Relaxed structures from a DFT study of interstitial H in amorphous InGaZnO4 of low density (5.24 g/cm³)

They can include metastable forms and reference structures, such as a clean host or a free molecule. Learned potentials proposed many of the starting structures, and made any amorphous part.

A periodic cell (Ga24HIn24O96Zn24, charge +1), relaxed in HSE06:
169
Lattice="13.1051 0 0 0 13.1051 0 0 0 13.1051" pbc="T T T"
Ga 9.664 7.577 0.02
Zn 5.035 1.769 0.124
Zn 10.68 4.505 0.06
O 5.784 12.62 0.069
O 0.277 10.508 0.232
O 5.132 3.968 0.272
O 1.323 5.413 0.308
O 11.35 8.165 0.302
O 9.275 5.813 0.36
Zn 7.57 10.1 0.532
Ga 4.695 11.072 0.539
In 2.441 7.158 0.601
O 5.642 9.438 0.554
Zn 12.514 12.148 0.68
O 3.218 1.335 0.756
O 2.893 11.308 0.86
O 10.844 0.07 0.954
O 6.471 6.494 1.125
O 8.546 8.539 1.119
O 8.179 11.785 1.335
O 6.371 1.943 1.578
O 10.209 3.275 1.602
Ga 0.518 4.45 1.671
Ga 8.025 5.817 1.7
In 1.547 0.92 1.843
O 12.021 5.516 1.768
Zn 5.467 7.963 1.833
O 1.171 8.285 1.935
Zn 11.599 1.934 2.047
O 0.31 2.625 1.95
Ga 5.601 3.634 1.992
In 12.39 7.6 2.043
Zn 1.449 10.333 1.976
Ga 9.597 12.636 2.226
In 6.549 12.983 2.172
O 3.705 7.091 2.274
In 8.446 2.617 2.483
O 7.264 4.315 2.484
O 5.115 11.47 2.455
O 0.353 12.231 2.487
Zn 9.314 8.276 2.779
O 8.342 0.68 3.032
O 9.094 6.27 3.156
H 10.695 10.326 3.168
In 10.778 4.784 3.313
O 1.331 5.051 3.251
O 4.443 3.793 3.371
O 11.145 8.57 3.398
O 10.242 11.172 3.42
O 10.966 0.834 3.516
Zn 3.269 5.414 3.451
O 2.514 0.649 3.644
O 2.549 10.24 3.611
O 5.592 8.59 3.789
In 3.35 8.406 3.923
In 3.655 12.069 3.876
Zn 5.888 10.445 4.022
O 5.444 0.576 4.059
O 9.229 3.553 4.223
O 7.402 11.566 4.221
In 12.323 12.52 4.171
O 12.043 3.455 4.364
Zn 8.148 5.098 4.642
O 8.684 8.827 4.552
Ga 0.504 4.325 4.747
Ga 8.898 10.669 4.687
O 11.711 6.063 4.816
In 4.733 2.368 4.915
Zn 10.533 2.112 5.01
O 3.387 6.672 4.977
Zn 6.926 7.963 5.066
Ga 1.842 1.361 5.204
O 1.949 3.19 5.24
In 7.156 0.296 5.314
In 10.473 7.643 5.269
O 6.68 6.051 5.415
O 4.509 10.953 5.428
O 0.33 0.517 5.611
O 9.065 0.85 5.941
O 11.66 11.783 5.918
O 6.656 2.324 5.988
Zn 4.775 5.92 6.023
O 9.368 5.99 6.138
O 3.395 1.072 6.159
O 4.33 3.968 6.317
O 8.985 10.989 6.453
O 0.416 4.76 6.574
In 11.283 4.867 6.551
O 10.454 3.033 6.797
Zn 10.07 12.563 6.829
Ga 2.487 3.992 6.888
O 7.393 8.358 7.02
O 10.541 8.669 7.105
Ga 4.824 11.434 7.139
O 6.294 12.557 7.052
In 8.535 2.516 7.209
Ga 12.872 12.639 7.178
In 7.68 6.214 7.376
Ga 8.837 9.458 7.439
Zn 5.709 3.331 7.505
O 2.677 5.565 7.807
Ga 2.866 0.896 7.934
O 5.434 6.515 7.867
O 0.251 10.964 7.88
O 7.41 4.186 8.049
Zn 0.656 5.964 8.14
In 12.289 9.305 8.137
O 11.319 0.085 8.188
O 1.15 0.272 8.299
O 2.374 2.72 8.285
Zn 5.587 8.361 8.272
O 0.603 7.862 8.356
O 5.218 10.175 8.408
O 3.8 12.445 8.355
O 11.46 5.698 8.458
Ga 6.28 0.395 8.596
O 5.08 1.815 8.627
O 7.949 1.127 8.695
Ga 4.008 5.913 8.996
O 12.43 2.856 9.12
O 8.479 10.147 9.073
O 8.529 6.589 9.277
Ga 11.325 1.431 9.377
Zn 1.194 11.725 9.401
Ga 1.072 3.183 9.508
O 9.858 2.613 9.73
Zn 11.092 4.164 9.685
O 4.895 4.464 9.743
In 10.578 6.969 9.849
O 3.587 7.524 9.804
Zn 6.672 10.442 9.772
Zn 7.027 4.62 9.946
O 1.006 4.979 9.915
O 11.19 8.958 9.932
O 6.167 12.434 10.141
In 1.619 8.087 10.17
Zn 4.204 11.894 10.196
Ga 5.108 2.716 10.264
O 6.267 8.492 10.299
Ga 8.351 1.805 10.377
O 0.843 10.065 10.514
Ga 7.587 7.319 10.692
O 6.92 2.857 10.797
In 9.511 10.107 10.796
O 2.369 12.359 10.874
O 11.574 0.914 11.148
O 1.245 2.324 11.112
O 11.02 5.429 11.21
O 4.396 1.572 11.411
O 6.874 5.826 11.441
O 0.073 7.43 11.378
O 9.126 8.051 11.429
O 8.518 0.461 11.633
In 4.568 8.512 11.576
O 4.324 10.602 11.639
In 0.056 5.386 11.704
O 7.679 10.719 11.714
Ga 7.054 12.452 11.846
In 12.347 9.351 11.901
O 10.899 11.017 11.916
In 2.493 0.963 11.987
Ga 12.794 1.93 12.067
O 2.494 8.611 12.195
In 2.085 10.684 12.165
Zn 10.32 12.896 12.157
O 12.331 3.601 12.644
O 4.248 6.735 12.572
Ga 5.629 5.614 12.803
O 0.524 0.587 13.078

A periodic cell (Ga24HIn24O96Zn24, charge +1), relaxed in r2SCAN:
169
Lattice="13.1051 0 0 0 13.1051 0 0 0 13.1051" pbc="T T T"
Ga 9.708 7.604 0.111
O 5.645 12.645 0.073
Zn 4.994 1.77 0.169
Zn 10.726 4.516 0.164
O 0.248 10.43 0.188
O 5.172 4.026 0.308
O 1.319 5.45 0.271
O 11.425 8.165 0.336
O 9.341 5.856 0.523
Zn 7.458 9.976 0.468
In 2.535 7.112 0.602
O 5.56 9.427 0.58
Ga 4.624 11.074 0.586
Zn 12.413 12.035 0.623
O 3.195 1.26 0.793
O 2.811 11.306 0.856
O 10.758 12.997 0.976
O 6.597 6.609 1.149
O 8.686 8.687 1.202
O 7.926 11.744 1.194
O 6.365 1.954 1.597
Ga 0.556 4.425 1.625
O 10.315 3.234 1.689
O 12.036 5.465 1.748
In 1.494 0.758 1.828
Ga 8.103 5.948 1.883
Zn 5.47 7.968 1.885
O 0.488 2.611 1.96
Ga 5.653 3.673 2.019
In 12.521 7.509 2.039
O 1.302 8.26 1.981
Zn 1.41 10.302 1.984
Ga 9.387 12.452 2.038
In 6.444 13.002 2.232
O 3.769 6.99 2.286
In 8.483 2.587 2.438
O 0.263 12.021 2.448
Zn 11.815 2.167 2.532
O 7.327 4.341 2.493
O 5.016 11.467 2.495
Zn 9.82 9.173 2.598
O 8.39 0.626 2.963
O 1.303 5.172 3.203
In 10.751 4.787 3.335
O 10.056 11.167 3.287
O 4.473 3.805 3.387
O 9.152 6.239 3.374
O 11.372 8.494 3.443
Zn 3.255 5.355 3.469
O 2.5 10.218 3.637
O 2.306 0.532 3.703
O 5.545 8.56 3.81
O 11.336 0.888 3.858
In 3.25 8.343 3.884
In 11.971 12.024 3.934
Zn 5.82 10.406 4.041
In 3.577 12.048 3.96
O 5.378 0.604 4.092
O 12.108 3.429 4.24
O 7.282 11.608 4.212
O 9.211 3.45 4.258
O 8.697 8.882 4.388
Ga 0.446 4.489 4.72
Zn 8.124 4.973 4.706
Ga 8.805 10.718 4.652
O 11.773 5.974 4.861
Zn 7.012 7.933 4.948
In 4.728 2.422 4.968
O 3.329 6.623 4.99
H 12.578 1.055 5.097
Zn 10.423 2.075 5.105
O 1.974 3.318 5.144
In 10.342 7.542 5.064
Ga 1.802 1.501 5.17
In 7.089 0.302 5.38
O 6.697 6.039 5.399
O 4.469 10.92 5.47
O 0.185 0.885 5.771
O 11.683 11.817 5.909
O 9.012 0.842 5.998
Zn 4.797 5.95 5.979
O 3.32 1.097 6.135
O 6.621 2.336 6.066
O 9.375 5.925 6.173
O 4.309 4.011 6.358
O 8.95 11.013 6.423
O 0.414 4.722 6.598
In 11.258 4.887 6.641
O 10.451 3.021 6.841
Zn 10.038 12.547 6.841
Ga 2.427 4.051 6.868
O 7.393 8.364 6.945
O 10.504 8.642 6.949
O 6.246 12.536 7.099
Ga 4.783 11.405 7.174
Ga 12.835 12.653 7.198
In 8.52 2.514 7.316
In 7.696 6.234 7.4
Ga 8.851 9.444 7.391
Zn 5.663 3.388 7.581
O 2.632 5.606 7.816
O 5.439 6.53 7.839
O 0.227 10.962 7.847
Ga 2.863 0.927 7.937
In 12.224 9.288 7.994
O 7.401 4.202 8.098
O 11.276 0.065 8.204
Zn 0.609 5.944 8.173
Zn 5.648 8.376 8.213
O 1.14 0.256 8.264
O 2.316 2.74 8.253
O 0.562 7.856 8.262
O 3.761 12.443 8.364
O 5.168 10.155 8.457
Ga 6.19 0.383 8.646
O 4.986 1.812 8.646
O 11.508 5.67 8.552
O 7.873 1.084 8.741
Ga 4.004 5.932 8.957
O 8.434 10.149 9.019
O 12.374 2.856 9.143
O 8.625 6.638 9.273
Ga 11.28 1.422 9.395
Zn 1.199 11.691 9.362
Ga 1.032 3.155 9.515
O 9.77 2.587 9.684
Zn 11.008 4.136 9.74
O 4.914 4.474 9.68
O 3.547 7.522 9.777
O 11.136 9.046 9.836
Zn 6.646 10.437 9.783
O 1.019 4.955 9.932
Zn 7.039 4.618 9.983
In 10.721 6.991 9.973
In 1.545 8.049 10.101
Zn 4.165 11.844 10.202
O 6.096 12.428 10.195
Ga 5.059 2.74 10.285
O 6.292 8.448 10.274
Ga 8.286 1.768 10.418
O 0.824 10.04 10.469
Ga 7.659 7.319 10.688
O 6.872 2.852 10.823
In 9.468 10.119 10.755
O 2.337 12.327 10.856
O 1.188 2.258 11.108
O 12.914 7.372 11.129
O 11.492 0.951 11.186
O 10.955 5.332 11.296
O 4.333 1.647 11.464
O 6.968 5.817 11.468
O 9.178 8.057 11.495
In 4.533 8.474 11.498
O 4.257 10.547 11.644
O 8.459 0.438 11.688
In 0.025 5.352 11.7
O 7.603 10.68 11.679
In 12.296 9.352 11.832
O 10.854 11.013 11.919
Ga 6.992 12.419 11.93
In 2.462 0.916 12.004
Ga 12.758 1.904 12.132
O 2.391 8.497 12.132
In 2.052 10.617 12.143
Zn 10.272 12.892 12.17
O 4.337 6.735 12.574
O 12.395 3.589 12.744
Ga 5.753 5.659 12.864
O 0.46 0.496 13.081

A periodic cell (Ga24HIn24O96Zn24, charge +1), relaxed in HSE06:
169
Lattice="13.1051 0 0 0 13.1051 0 0 0 13.1051" pbc="T T T"
Ga 9.688 7.61 0.103
O 5.65 12.633 0.061
Zn 4.966 1.799 0.169
Zn 10.729 4.515 0.16
O 0.248 10.444 0.157
O 5.147 4.043 0.334
O 1.331 5.45 0.282
O 11.398 8.177 0.316
O 9.342 5.862 0.517
Zn 7.458 9.986 0.464
In 2.518 7.134 0.606
O 5.566 9.446 0.597
Ga 4.631 11.078 0.582
Zn 12.438 12.048 0.629
O 3.18 1.233 0.777
O 2.821 11.263 0.851
O 10.744 12.944 0.955
O 6.586 6.59 1.18
O 8.681 8.689 1.198
O 7.902 11.741 1.218
O 6.344 1.956 1.583
O 10.322 3.254 1.693
Ga 0.583 4.463 1.662
In 1.49 0.797 1.827
O 12.052 5.477 1.761
O 0.499 2.645 1.948
Ga 8.106 5.93 1.874
Zn 5.461 7.974 1.877
O 1.248 8.264 1.917
Ga 5.659 3.668 2.029
In 12.485 7.529 2.007
Zn 1.408 10.284 1.971
Ga 9.374 12.443 2.027
In 6.439 13.028 2.223
O 3.74 7.042 2.301
In 8.507 2.597 2.439
Zn 11.829 2.213 2.545
O 7.342 4.32 2.468
O 5.005 11.509 2.501
O 0.272 12.031 2.457
Zn 9.795 9.169 2.613
O 8.395 0.645 2.92
O 1.321 5.175 3.241
In 10.759 4.809 3.339
O 10.054 11.177 3.289
O 4.494 3.822 3.407
O 9.151 6.235 3.361
O 11.352 8.472 3.433
Zn 3.272 5.387 3.48
O 2.495 10.19 3.643
O 2.321 0.538 3.687
O 5.562 8.595 3.816
O 11.356 0.915 3.855
In 3.313 8.365 3.93
In 3.536 12.021 3.933
In 11.961 12.054 3.913
Zn 5.821 10.452 4.033
O 5.42 0.642 4.091
O 9.223 3.465 4.245
O 12.113 3.458 4.232
O 7.301 11.623 4.23
O 8.707 8.891 4.405
Ga 0.45 4.492 4.744
Zn 8.149 4.996 4.709
Ga 8.816 10.727 4.66
O 11.751 5.98 4.88
In 4.754 2.427 4.971
O 3.367 6.649 5.007
Zn 7.018 7.935 4.952
H 12.595 1.053 5.091
Zn 10.416 2.087 5.104
In 10.351 7.552 5.074
Ga 1.812 1.495 5.16
O 1.957 3.311 5.171
In 7.087 0.31 5.384
O 6.704 6.042 5.406
O 4.456 10.96 5.457
O 0.204 0.859 5.747
O 11.678 11.834 5.876
O 9.004 0.848 5.989
Zn 4.808 5.93 6
O 3.324 1.107 6.129
O 6.633 2.339 6.076
O 9.37 5.946 6.177
O 4.315 3.991 6.363
O 8.965 11.002 6.429
O 0.39 4.725 6.607
In 11.245 4.896 6.646
O 10.423 3.045 6.835
Zn 10.034 12.553 6.834
Ga 2.443 4.016 6.883
O 7.403 8.353 6.952
O 10.512 8.638 6.951
O 6.253 12.545 7.097
Ga 4.787 11.42 7.165
Ga 12.816 12.626 7.184
In 8.511 2.512 7.31
In 7.692 6.226 7.398
Ga 8.857 9.436 7.387
Zn 5.674 3.379 7.591
O 2.64 5.566 7.827
O 5.438 6.529 7.849
Ga 2.837 0.898 7.915
O 0.159 10.936 7.861
In 12.224 9.236 8.02
O 7.411 4.204 8.098
O 11.275 0.073 8.19
O 1.137 0.202 8.232
Zn 0.621 5.931 8.176
Zn 5.665 8.378 8.207
O 2.306 2.705 8.257
O 0.578 7.84 8.282
O 5.178 10.16 8.429
O 3.772 12.453 8.357
Ga 6.208 0.386 8.644
O 11.474 5.666 8.552
O 7.888 1.093 8.742
O 5.022 1.815 8.659
Ga 4.008 5.921 8.961
O 8.44 10.122 9.019
O 12.38 2.834 9.143
O 8.579 6.617 9.287
Ga 11.281 1.409 9.4
Zn 1.167 11.667 9.363
Ga 1.03 3.144 9.521
O 9.789 2.576 9.718
O 4.916 4.466 9.685
Zn 11.034 4.123 9.752
O 3.535 7.492 9.796
O 11.132 8.975 9.846
Zn 6.649 10.438 9.775
O 1.001 4.935 9.939
Zn 7.037 4.616 9.993
In 10.655 6.956 9.962
In 1.551 8.042 10.117
Zn 4.163 11.845 10.196
O 6.101 12.425 10.184
Ga 5.073 2.735 10.289
O 6.271 8.454 10.274
Ga 8.295 1.766 10.422
O 0.832 10.023 10.469
Ga 7.621 7.317 10.696
In 9.465 10.084 10.746
O 6.884 2.849 10.828
O 2.33 12.318 10.859
O 1.189 2.236 11.101
O 11.511 0.922 11.178
O 12.979 7.374 11.187
O 10.968 5.352 11.289
O 4.312 1.67 11.465
O 6.934 5.823 11.48
O 9.14 8.047 11.492
In 4.518 8.473 11.49
O 4.26 10.539 11.629
O 8.457 0.428 11.679
In 0.036 5.357 11.71
O 7.619 10.683 11.673
In 12.303 9.34 11.827
O 10.861 10.989 11.854
Ga 6.991 12.413 11.917
In 2.458 0.906 11.994
Ga 12.756 1.901 12.118
O 2.411 8.507 12.132
In 2.059 10.611 12.139
Zn 10.277 12.863 12.148
O 4.342 6.774 12.617
O 12.374 3.587 12.69
Ga 5.734 5.667 12.884
O 0.46 0.52 13.097

A periodic cell (Ga24HIn24O96Zn24, charge -1), relaxed in r2SCAN:
169
Lattice="13.1051 0 0 0 13.1051 0 0 0 13.1051" pbc="T T T"
Zn 5.115 1.705 0.089
Ga 9.727 7.63 0.115
O 5.75 12.635 0.055
Zn 10.719 4.53 0.174
O 5.219 4.042 0.253
O 1.279 5.502 0.288
O 11.46 8.17 0.341
O 0.252 10.521 0.3
O 9.348 5.877 0.528
Zn 7.606 10.133 0.539
In 2.545 7.143 0.59
O 5.705 9.472 0.586
Ga 4.701 11.059 0.579
O 3.293 1.402 0.723
Zn 12.554 12.231 0.736
O 2.904 11.309 0.882
O 10.848 0.04 0.982
O 6.622 6.623 1.136
O 8.742 8.723 1.214
O 8.194 11.866 1.267
O 6.413 1.945 1.557
Ga 0.514 4.431 1.621
O 10.278 3.2 1.665
In 1.649 0.943 1.828
O 12.01 5.445 1.768
O 0.389 2.619 1.871
Ga 8.106 5.936 1.891
Zn 5.517 8.01 1.857
Ga 5.629 3.645 1.972
In 12.55 7.493 2.047
O 1.337 8.253 2.03
Zn 1.298 10.442 2.135
O 3.807 6.969 2.242
In 6.581 12.951 2.203
Ga 9.651 12.633 2.33
Zn 11.759 1.932 2.412
O 0.491 12.416 2.429
In 8.443 2.594 2.45
O 7.282 4.345 2.504
O 5.118 11.461 2.467
Zn 9.886 9.272 2.602
O 8.342 0.675 3.112
O 1.284 5.057 3.237
O 4.419 3.764 3.318
In 10.745 4.666 3.338
Zn 3.239 5.345 3.438
O 9.13 6.144 3.402
O 11.288 8.292 3.42
O 10.096 11.109 3.368
O 11.035 0.593 3.612
O 2.601 10.257 3.591
O 2.655 0.783 3.66
H 12.923 10.363 3.683
In 3.232 8.34 3.803
O 5.535 8.554 3.795
In 3.656 12.092 3.883
O 5.433 0.576 4.054
Zn 5.835 10.395 4.071
O 12.075 3.217 4.2
O 7.309 11.565 4.226
In 12.288 11.995 4.162
O 9.207 3.387 4.283
O 8.68 8.837 4.417
Ga 0.393 4.309 4.721
Zn 8.078 4.897 4.705
Ga 8.842 10.683 4.685
In 4.603 2.32 4.873
O 11.743 5.817 4.866
O 3.315 6.628 4.938
Zn 6.999 7.902 4.922
Zn 10.526 1.929 5.039
In 10.278 7.428 5.028
Ga 1.74 1.286 5.193
O 1.86 3.13 5.202
In 7.144 0.308 5.316
O 6.668 6.008 5.39
O 0.326 0.258 5.546
O 4.476 10.966 5.458
O 9.054 0.797 6.009
O 6.646 2.355 5.963
Zn 4.755 5.926 5.958
O 11.589 11.601 6.121
O 3.31 1.047 6.187
O 9.344 5.845 6.192
O 4.262 3.962 6.269
O 8.859 10.987 6.468
O 0.414 4.677 6.595
In 11.238 4.828 6.676
O 10.503 2.934 6.804
Ga 2.397 3.991 6.84
O 7.357 8.327 6.938
O 10.468 8.571 6.922
Zn 10.031 12.493 6.9
O 6.242 12.597 7.065
In 8.538 2.511 7.223
Ga 4.785 11.46 7.16
Ga 12.862 12.589 7.196
Zn 5.682 3.339 7.431
In 7.665 6.216 7.391
Ga 8.829 9.396 7.377
O 2.63 5.58 7.759
O 5.392 6.529 7.82
In 12.18 9.395 7.846
O 0.368 10.944 7.894
Ga 2.811 0.918 7.964
O 7.37 4.186 8.067
Zn 0.621 5.993 8.104
O 11.307 0.08 8.235
O 0.49 7.903 8.232
Zn 5.644 8.386 8.167
O 2.347 2.757 8.29
O 1.088 0.319 8.354
O 5.178 10.174 8.418
O 3.775 12.473 8.395
O 11.513 5.683 8.542
Ga 6.221 0.419 8.62
O 5.048 1.87 8.616
O 7.906 1.123 8.712
Ga 3.961 5.937 8.944
O 8.411 10.07 9.023
O 12.394 2.919 9.168
O 8.63 6.659 9.246
Ga 11.321 1.456 9.391
Zn 1.185 11.75 9.444
Ga 1.052 3.244 9.515
O 9.81 2.634 9.685
O 3.477 7.544 9.735
Zn 11.011 4.184 9.783
O 4.878 4.543 9.773
O 11.154 9.123 9.753
Zn 6.64 10.431 9.775
O 1.03 5.053 9.916
In 10.762 7.072 9.918
Zn 7.017 4.657 9.952
In 1.481 8.137 10.064
O 6.282 8.446 10.241
Zn 4.189 11.87 10.22
O 6.137 12.434 10.155
Ga 5.086 2.781 10.251
Ga 8.32 1.819 10.382
O 0.811 10.113 10.57
Ga 7.689 7.358 10.668
In 9.502 10.149 10.72
O 6.9 2.893 10.806
O 2.379 12.347 10.899
O 1.249 2.387 11.116
O 12.888 7.453 11.125
O 11.525 0.986 11.187
O 10.949 5.429 11.283
O 4.419 1.592 11.386
O 6.996 5.854 11.448
In 4.507 8.473 11.43
O 9.212 8.085 11.482
O 8.506 0.477 11.638
O 4.294 10.54 11.633
In 0.01 5.428 11.685
O 7.657 10.711 11.678
In 12.302 9.44 11.906
O 10.853 11.043 11.914
Ga 7.056 12.449 11.864
In 2.503 0.992 11.965
Ga 12.799 1.96 12.101
O 2.382 8.521 12.123
In 2.071 10.653 12.226
Zn 10.306 12.929 12.231
O 4.354 6.765 12.552
O 12.364 3.645 12.67
Ga 5.778 5.69 12.841
O 0.577 0.596 13.009

A periodic cell (Ga24HIn24O96Zn24, charge -1), relaxed in HSE06:
169
Lattice="13.1051 0 0 0 13.1051 0 0 0 13.1051" pbc="T T T"
O 5.753 12.634 0.041
Zn 5.098 1.696 0.092
Ga 9.697 7.637 0.117
Zn 10.729 4.532 0.179
O 5.19 4.054 0.278
O 1.309 5.494 0.302
O 11.419 8.189 0.326
O 0.256 10.536 0.255
O 9.348 5.882 0.527
Zn 7.595 10.136 0.537
In 2.521 7.177 0.6
O 5.699 9.489 0.595
Ga 4.703 11.07 0.57
O 3.281 1.366 0.708
Zn 12.577 12.241 0.736
O 2.91 11.272 0.872
O 10.833 13.071 0.946
O 6.609 6.606 1.166
O 8.726 8.726 1.22
O 8.158 11.868 1.265
O 6.403 1.947 1.547
O 10.29 3.228 1.675
Ga 0.552 4.473 1.664
In 1.646 0.973 1.825
O 12.032 5.461 1.779
Zn 5.507 8.016 1.85
O 0.417 2.661 1.872
Ga 8.106 5.921 1.884
Ga 5.634 3.637 1.979
In 12.507 7.522 2.017
O 1.269 8.272 1.953
Zn 1.297 10.414 2.115
In 6.579 12.977 2.196
O 3.771 7.036 2.266
Ga 9.637 12.624 2.29
In 8.468 2.604 2.447
O 0.523 12.433 2.416
Zn 11.79 2.006 2.453
O 7.296 4.326 2.482
O 5.114 11.499 2.466
Zn 9.864 9.278 2.616
O 8.357 0.691 3.063
O 4.442 3.785 3.339
In 10.752 4.699 3.343
O 1.306 5.07 3.28
O 10.073 11.123 3.349
O 9.129 6.149 3.39
O 11.268 8.283 3.414
Zn 3.258 5.386 3.452
O 11.05 0.63 3.579
O 2.67 0.783 3.645
O 2.603 10.24 3.595
H 12.881 10.392 3.63
O 5.564 8.59 3.802
In 3.317 8.378 3.869
In 3.629 12.083 3.856
O 5.455 0.606 4.049
Zn 5.844 10.442 4.06
In 12.298 12.039 4.122
O 12.08 3.257 4.197
O 7.329 11.589 4.244
O 9.218 3.408 4.267
O 8.699 8.857 4.449
Ga 0.404 4.315 4.745
Zn 8.101 4.924 4.703
Ga 8.863 10.71 4.696
In 4.631 2.331 4.877
O 11.721 5.834 4.886
Zn 7.016 7.911 4.93
Zn 10.498 1.933 5.025
O 3.359 6.662 4.962
In 10.29 7.446 5.043
Ga 1.765 1.283 5.179
O 1.847 3.125 5.225
In 7.125 0.315 5.321
O 6.675 6.016 5.393
O 4.47 11.002 5.442
O 0.377 0.232 5.526
O 9.025 0.814 5.993
O 6.643 2.359 5.969
Zn 4.769 5.908 5.982
O 11.543 11.712 6.032
O 3.323 1.062 6.181
O 9.34 5.871 6.196
O 4.268 3.948 6.275
O 8.867 10.984 6.48
O 0.396 4.677 6.604
In 11.225 4.831 6.674
O 10.47 2.955 6.79
Ga 2.413 3.956 6.855
O 10.483 8.575 6.935
Zn 10.005 12.52 6.903
O 7.372 8.314 6.951
Ga 4.789 11.47 7.15
O 6.246 12.602 7.067
In 8.522 2.513 7.213
Ga 12.823 12.57 7.156
Zn 5.684 3.329 7.449
In 7.658 6.206 7.385
Ga 8.837 9.393 7.371
O 2.642 5.534 7.78
O 5.396 6.524 7.833
Ga 2.772 0.876 7.935
In 12.192 9.288 7.931
O 0.248 10.916 7.889
O 7.379 4.187 8.061
Zn 0.638 5.964 8.118
O 11.293 0.082 8.227
Zn 5.656 8.384 8.17
O 1.07 0.256 8.316
O 2.331 2.712 8.287
O 0.541 7.869 8.27
O 5.193 10.176 8.388
O 3.769 12.468 8.379
O 11.471 5.673 8.54
Ga 6.247 0.419 8.621
O 5.088 1.866 8.633
O 7.927 1.131 8.709
Ga 3.972 5.921 8.954
O 8.425 10.039 9.027
O 12.402 2.889 9.156
O 8.565 6.616 9.273
Ga 11.321 1.438 9.395
Zn 1.134 11.717 9.428
Ga 1.051 3.222 9.515
O 9.832 2.622 9.724
Zn 11.05 4.161 9.797
O 4.885 4.523 9.768
O 3.487 7.51 9.767
O 11.145 9.01 9.795
Zn 6.648 10.435 9.761
O 1.009 5.021 9.923
In 10.654 7.005 9.916
Zn 7.02 4.651 9.961
In 1.512 8.113 10.104
O 6.145 12.43 10.146
O 6.26 8.456 10.245
Zn 4.183 11.883 10.211
Ga 5.103 2.768 10.26
Ga 8.333 1.813 10.386
O 0.823 10.086 10.552
Ga 7.635 7.35 10.687
In 9.494 10.1 10.723
O 6.916 2.887 10.81
O 2.361 12.342 10.888
O 1.252 2.365 11.106
O 11.549 0.959 11.177
O 12.991 7.448 11.224
O 10.97 5.438 11.279
O 4.403 1.6 11.388
In 4.504 8.484 11.444
O 6.949 5.854 11.465
O 9.158 8.063 11.489
O 8.507 0.461 11.625
O 4.303 10.549 11.617
In 0.032 5.424 11.702
O 7.668 10.707 11.671
O 10.872 11.013 11.835
In 12.316 9.417 11.901
Ga 7.061 12.438 11.858
In 2.495 0.979 11.957
Ga 12.799 1.958 12.088
O 2.422 8.549 12.13
In 2.075 10.659 12.211
Zn 10.317 12.892 12.194
O 12.348 3.642 12.623
O 4.355 6.807 12.603
Ga 5.75 5.694 12.868
O 0.58 0.622 13.019
